Relaxed structures from a DFT study of the reaction MoCl5* → MoCl4* + Cl* on Mo(110) precovered with 10.7 NH per nm²

They can include metastable forms and reference structures, such as a clean host or a free molecule. Learned potentials proposed many of the starting structures, and made any amorphous part.

A slab (H12Mo64N12), relaxed in rev-vdW-DF2 with the first 32 atoms held:
88
Lattice="10.9074 0 0 -3.6358 10.2836 0 0 0 25" pbc="T T F"
Mo 0 0 6
Mo 2.727 0 6
Mo 5.454 0 6
Mo 8.181 0 6
Mo -0.909 2.571 6
Mo 1.818 2.571 6
Mo 4.545 2.571 6
Mo 7.272 2.571 6
Mo -1.818 5.142 6
Mo 0.909 5.142 6
Mo 3.636 5.142 6
Mo 6.363 5.142 6
Mo -2.727 7.713 6
Mo 0 7.713 6
Mo 2.727 7.713 6
Mo 5.454 7.713 6
Mo 0.909 1.285 8.226
Mo 3.636 1.285 8.226
Mo 6.363 1.285 8.226
Mo 9.089 1.285 8.226
Mo 0 3.856 8.226
Mo 2.727 3.856 8.226
Mo 5.454 3.856 8.226
Mo 8.181 3.856 8.226
Mo -0.909 6.427 8.226
Mo 1.818 6.427 8.226
Mo 4.545 6.427 8.226
Mo 7.272 6.427 8.226
Mo -1.818 8.998 8.226
Mo 0.909 8.998 8.226
Mo 3.636 8.998 8.226
Mo 6.363 8.998 8.226
Mo 2.695 0.064 10.439
Mo 1.801 2.643 10.444
Mo 0.9 5.224 10.429
Mo -2.734 7.734 10.405
Mo 2.708 7.735 10.385
Mo -0.023 7.782 10.404
Mo 4.536 2.574 10.46
Mo 9.945 2.589 10.496
Mo 6.389 5.086 10.453
Mo 3.63 5.158 10.453
Mo 9.066 5.187 10.48
Mo 5.476 7.651 10.473
Mo 1.798 10.273 10.486
Mo 7.235 10.281 10.503
Mo 7.285 2.538 10.557
Mo 4.556 10.245 10.553
Mo 4.441 6.338 12.53
Mo -0.123 4.209 12.634
Mo 1.722 6.51 12.646
Mo -1.046 6.781 12.592
Mo 0.821 1.651 12.656
Mo 5.29 3.781 12.723
Mo 2.584 3.954 12.738
Mo 3.65 8.836 12.7
Mo 0.913 9.043 12.697
Mo -1.83 9.319 12.672
Mo 6.294 1.18 12.781
Mo 3.546 1.376 12.767
Mo 7.291 5.963 12.758
Mo 6.524 8.559 12.771
Mo 9.186 0.789 12.978
Mo 8.232 3.346 12.978
N -1.707 5.116 13.684
N -2.671 7.637 13.744
N -3.438 10.26 13.749
N -0.767 2.552 13.757
N 4.996 2.164 14.012
N 2.235 2.358 14.007
N 6.709 4.426 14.033
N 1.287 5.014 13.98
N 2.36 9.739 13.975
N -0.404 9.981 13.996
N 7.736 1.71 14.146
N 5.071 9.278 14.065
H -1.739 5.214 14.711
H -0.742 2.568 14.787
H -2.59 7.622 14.773
H -3.423 10.217 14.779
H 4.987 2.2 15.039
H 2.208 2.38 15.034
H 6.56 4.38 15.049
H 1.217 5.024 15.004
H 2.349 9.787 15.001
H -0.381 10.032 15.021
H 4.94 9.325 15.083
H 7.571 1.68 15.162
